Relaxed crystal structures

Ru2HfSi (Fm-3m), relaxed in r2SCAN:
{"group": "Fm-3m", "cell": {"a": 6.146}, "sites": [["Ru", "8c", 0.25, 0.25, 0.25], ["Hf", "4a", 0, 0, 0], ["Si", "4b", 0.5, 0.5, 0.5]]}

Ru7Cu (P-3m1), relaxed in r2SCAN:
{"group": "P-3m1", "cell": {"a": 2.696, "c": 33.913}, "sites": [["Cu", "2d", "1/3", "2/3", 0.0293], ["Ru", "2d", "1/3", "2/3", 0.9075], ["Ru", "2d", "1/3", "2/3", 0.1535], ["Ru", "2d", "1/3", "2/3", 0.7835], ["Ru", "2d", "1/3", "2/3", 0.28], ["Ru", "2d", "1/3", "2/3", 0.6573], ["Ru", "2d", "1/3", "2/3", 0.4055], ["Ru", "2d", "1/3", "2/3", 0.5315]]}

Ru2VSi (Fm-3m), no spin, relaxed in r2SCAN:
{"group": "Fm-3m", "cell": {"a": 5.885}, "sites": [["Ru", "8c", 0.25, 0.25, 0.25], ["V", "4a", 0, 0, 0], ["Si", "4b", 0.5, 0.5, 0.5]]}

Ru2NbSn (I4/mmm), relaxed in r2SCAN:
{"group": "I4/mmm", "cell": {"a": 4.299, "c": 6.94}, "sites": [["Ru", "4d", 0, 0.5, 0.25], ["Nb", "2a", 0, 0, 0], ["Sn", "2b", 0, 0, 0.5]]}

Ru2NbGe (I4/mmm), relaxed in r2SCAN-L:
{"group": "I4/mmm", "cell": {"a": 4.161, "c": 6.872}, "sites": [["Ru", "4d", 0, 0.5, 0.25], ["Nb", "2a", 0, 0, 0], ["Ge", "2b", 0, 0, 0.5]]}

Ru2NbGe (I4/mmm), relaxed in r2SCAN:
{"group": "I4/mmm", "cell": {"a": 4.153, "c": 6.812}, "sites": [["Ru", "4d", 0, 0.5, 0.25], ["Nb", "2a", 0, 0, 0], ["Ge", "2b", 0, 0, 0.5]]}

Ru2TiSb (I4/mmm), relaxed in r2SCAN-L:
{"group": "I4/mmm", "cell": {"a": 4.252, "c": 6.896}, "sites": [["Ru", "4d", 0, 0.5, 0.25], ["Ti", "2a", 0, 0, 0], ["Sb", "2b", 0, 0, 0.5]]}

Ru2TaSn (I4/mmm), relaxed in r2SCAN:
{"group": "I4/mmm", "cell": {"a": 4.294, "c": 6.925}, "sites": [["Ru", "4d", 0, 0.5, 0.25], ["Ta", "2a", 0, 0, 0], ["Sn", "2b", 0, 0, 0.5]]}

Ta2Ru4SnGe (P4/mmm), relaxed in r2SCAN:
{"group": "P4/mmm", "cell": {"a": 4.226, "c": 6.858}, "sites": [["Ru", "4i", 0, 0.5, 0.2368], ["Ta", "1a", 0, 0, 0], ["Ta", "1d", 0.5, 0.5, 0.5], ["Sn", "1b", 0, 0, 0.5], ["Ge", "1c", 0.5, 0.5, 0]]}

Ta2Ru4SnGe (I41/amd), relaxed in r2SCAN:
{"group": "I4_1/amd", "origin": 1, "cell": {"a": 5.977, "c": 13.72}, "sites": [["Ru", "16f", 0.2418, 0.25, 0.125], ["Ta", "8e", 0, 0, 0.252], ["Ge", "4a", 0, 0, 0], ["Sn", "4b", 0, 0, 0.5]]}

Ta2Ru4SnGe (P-3m1), relaxed in r2SCAN:
{"group": "P-3m1", "cell": {"a": 4.238, "c": 8.39}, "sites": [["Ge", "1a", 0, 0, 0], ["Sn", "1b", 0, 0, 0.5], ["Ta", "2d", "1/3", "2/3", 0.2471], ["Ru", "2d", "1/3", "2/3", 0.6066], ["Ru", "2d", "1/3", "2/3", 0.9073]]}
